Relaxed structures from a DFT study of the reaction SiH3Cl(g) → SiH3* + Cl* (dissociative adsorption) at two bonded surface atoms (bare Si and bare Si) on otherwise H-covered Si(110)

They can include metastable forms and reference structures, such as a clean host or a free molecule. Learned potentials proposed many of the starting structures, and made any amorphous part.

A slab (ClH25Si61), relaxed in r2SCAN+rVV10 with the first 24 atoms held:
87
Lattice="11.5311 0 0 0 10.8716 0 0 0 27.5" pbc="T T F"
H 0 0.499 6
H 3.844 0.499 6
H 7.687 0.499 6
H 1.922 3.578 6
H 5.766 3.578 6
H 9.609 3.578 6
H 0 5.934 6
H 3.844 5.934 6
H 7.687 5.934 6
H 1.922 9.014 6
H 5.766 9.014 6
H 9.609 9.014 6
Si 0 1.359 7.217
Si 3.844 1.359 7.217
Si 7.687 1.359 7.217
Si 1.922 2.718 7.217
Si 5.766 2.718 7.217
Si 9.609 2.718 7.217
Si 0 6.795 7.217
Si 3.844 6.795 7.217
Si 7.687 6.795 7.217
Si 1.922 8.154 7.217
Si 5.766 8.154 7.217
Si 9.609 8.154 7.217
Si 3.842 0.003 9.137
Si 1.923 4.073 9.13
Si 5.765 4.084 9.123
Si 9.613 4.079 9.131
Si 0.007 5.438 9.133
Si 3.84 5.436 9.129
Si 7.69 5.436 9.131
Si 1.922 9.515 9.131
Si 5.761 9.514 9.131
Si 9.61 9.513 9.129
Si 0 10.87 9.13
Si 7.686 10.867 9.124
Si 7.688 1.356 11.039
Si 1.928 2.713 11.047
Si 5.756 2.703 11.027
Si 9.613 2.711 11.044
Si 3.836 6.804 11.041
Si 7.682 6.798 11.049
Si 9.612 8.148 11.043
Si 3.841 1.338 11.078
Si 0.006 1.353 11.051
Si 0.008 6.799 11.055
Si 1.926 8.176 11.064
Si 5.759 8.158 11.053
Si 5.747 4.105 12.934
Si 7.694 10.84 12.937
Si 0.011 0.003 12.979
Si 1.912 4.053 12.974
Si 9.608 4.071 12.961
Si 0.003 5.428 12.967
Si 3.814 5.438 12.951
Si 7.694 5.43 12.964
Si 1.955 9.54 12.993
Si 5.754 9.512 12.979
Si 9.631 9.505 12.96
Si 3.877 0.062 13.067
Si 5.589 2.417 14.542
Si 7.662 1.353 14.839
Si 0.003 1.384 14.881
Si 1.982 2.662 14.862
Si 9.587 2.706 14.871
Si 0.007 6.796 14.876
Si 3.845 6.8 14.866
Si 7.699 6.799 14.87
Si 1.924 8.148 14.89
Si 5.774 8.136 14.889
Si 9.619 8.143 14.872
Si 3.781 1.145 15.209
H 5.778 3.789 15.934
H 7.592 0.477 16.045
H 11.517 0.502 16.089
H 1.909 3.572 16.052
H 9.551 3.577 16.087
H 0.003 5.928 16.093
H 3.838 5.9 16.069
H 7.722 5.919 16.081
H 1.922 8.991 16.123
H 5.776 8.99 16.114
H 9.607 9.016 16.086
Si 5.469 3.924 17.425
H 4.058 3.552 17.628
H 5.795 5.308 17.82
Cl 6.71 2.626 18.387

A slab (ClH25Si61), relaxed in r2SCAN+rVV10 with the first 24 atoms held:
87
Lattice="11.5311 0 0 0 10.8716 0 0 0 27.5" pbc="T T F"
H 0 0.499 6
H 3.844 0.499 6
H 7.687 0.499 6
H 1.922 3.578 6
H 5.766 3.578 6
H 9.609 3.578 6
H 0 5.934 6
H 3.844 5.934 6
H 7.687 5.934 6
H 1.922 9.014 6
H 5.766 9.014 6
H 9.609 9.014 6
Si 0 1.359 7.217
Si 3.844 1.359 7.217
Si 7.687 1.359 7.217
Si 1.922 2.718 7.217
Si 5.766 2.718 7.217
Si 9.609 2.718 7.217
Si 0 6.795 7.217
Si 3.844 6.795 7.217
Si 7.687 6.795 7.217
Si 1.922 8.154 7.217
Si 5.766 8.154 7.217
Si 9.609 8.154 7.217
Si 3.842 0.003 9.136
Si 1.923 4.072 9.131
Si 5.765 4.083 9.124
Si 9.613 4.079 9.13
Si 0.007 5.438 9.133
Si 3.839 5.436 9.129
Si 7.689 5.436 9.13
Si 1.922 9.516 9.129
Si 5.761 9.514 9.131
Si 9.609 9.513 9.129
Si 0 10.87 9.129
Si 7.685 10.868 9.126
Si 0.005 1.354 11.05
Si 7.687 1.355 11.044
Si 1.928 2.713 11.049
Si 5.755 2.704 11.031
Si 9.612 2.71 11.041
Si 3.835 6.804 11.041
Si 7.681 6.799 11.046
Si 9.613 8.146 11.043
Si 3.842 1.339 11.075
Si 0.009 6.8 11.054
Si 1.926 8.178 11.062
Si 5.758 8.158 11.053
Si 5.741 4.107 12.94
Si 7.697 10.834 12.942
Si 0.01 0.006 12.978
Si 1.914 4.052 12.979
Si 9.61 4.074 12.954
Si 0.005 5.429 12.966
Si 3.81 5.444 12.955
Si 7.691 5.427 12.958
Si 1.955 9.547 12.988
Si 5.754 9.508 12.98
Si 9.632 9.5 12.962
Si 3.882 0.065 13.062
Si 5.58 2.412 14.54
Si 7.66 1.359 14.833
Si 0.004 1.386 14.88
Si 1.985 2.662 14.87
Si 9.589 2.709 14.86
Si 0.008 6.797 14.874
Si 3.831 6.805 14.871
Si 7.693 6.795 14.863
Si 5.766 8.132 14.891
Si 9.617 8.136 14.875
Si 1.918 8.159 14.884
Si 3.779 1.139 15.206
H 5.727 3.769 15.981
H 7.591 0.512 16.063
H 11.51 0.502 16.086
H 1.923 3.565 16.064
H 9.558 3.585 16.073
H 0.013 5.93 16.092
H 3.807 5.912 16.073
H 7.719 5.901 16.069
H 1.91 9.001 16.118
H 5.783 8.989 16.114
H 9.6 9.009 16.089
Si 5.989 4.014 17.467
H 5.789 5.45 17.737
H 7.356 3.539 17.759
Cl 4.615 2.913 18.487

A slab (ClH25Si61), relaxed in r2SCAN+rVV10 with the first 24 atoms held:
87
Lattice="11.5311 0 0 0 10.8716 0 0 0 27.5" pbc="T T F"
H 0 0.499 6
H 3.844 0.499 6
H 7.687 0.499 6
H 1.922 3.578 6
H 5.766 3.578 6
H 9.609 3.578 6
H 0 5.934 6
H 3.844 5.934 6
H 7.687 5.934 6
H 1.922 9.014 6
H 5.766 9.014 6
H 9.609 9.014 6
Si 0 1.359 7.217
Si 3.844 1.359 7.217
Si 7.687 1.359 7.217
Si 1.922 2.718 7.217
Si 5.766 2.718 7.217
Si 9.609 2.718 7.217
Si 0 6.795 7.217
Si 3.844 6.795 7.217
Si 7.687 6.795 7.217
Si 1.922 8.154 7.217
Si 5.766 8.154 7.217
Si 9.609 8.154 7.217
Si 3.841 0.004 9.136
Si 11.53 0 9.13
Si 1.924 4.071 9.13
Si 5.766 4.083 9.129
Si 9.613 4.079 9.13
Si 0.008 5.435 9.131
Si 3.839 5.435 9.13
Si 7.69 5.435 9.131
Si 1.921 9.516 9.13
Si 5.76 9.514 9.129
Si 9.608 9.513 9.129
Si 7.684 10.869 9.123
Si 7.688 1.357 11.04
Si 5.757 2.709 11.048
Si 9.612 2.714 11.044
Si 3.832 6.802 11.043
Si 7.68 6.794 11.049
Si 9.613 8.14 11.037
Si 5.756 8.152 11.046
Si 3.842 1.346 11.074
Si 0.004 1.356 11.051
Si 1.926 2.716 11.051
Si 0.007 6.794 11.051
Si 1.924 8.174 11.059
Si 7.713 10.82 12.918
Si 0.012 0.002 12.976
Si 3.893 0.048 13.043
Si 1.907 4.063 12.977
Si 5.736 4.124 12.973
Si 9.6 4.072 12.963
Si 7.691 5.438 12.974
Si 11.526 5.431 12.969
Si 3.804 5.456 12.969
Si 1.955 9.539 12.989
Si 5.769 9.504 12.968
Si 9.643 9.487 12.956
Si 5.565 2.343 14.457
Si 7.641 1.329 14.815
Si 11.511 1.382 14.879
Si 1.95 2.672 14.863
Si 9.56 2.697 14.864
Si 0.006 6.799 14.878
Si 3.844 6.816 14.888
Si 7.69 6.803 14.884
Si 9.616 8.14 14.879
Si 1.92 8.158 14.891
Si 5.774 8.15 14.887
Si 3.755 1.162 15.17
H 7.564 0.463 16.027
H 11.506 0.5 16.087
H 1.905 3.56 16.068
H 9.522 3.558 16.085
H 0.014 5.926 16.092
H 3.853 5.916 16.084
H 7.688 5.916 16.088
H 1.889 9.018 16.112
H 5.791 9.029 16.095
H 9.614 9.029 16.082
H 3.818 9.519 17.839
H 2.784 0.797 18.338
Cl 5.676 0.737 18.597
Si 3.833 10.701 18.725
H 3.647 10.286 20.133
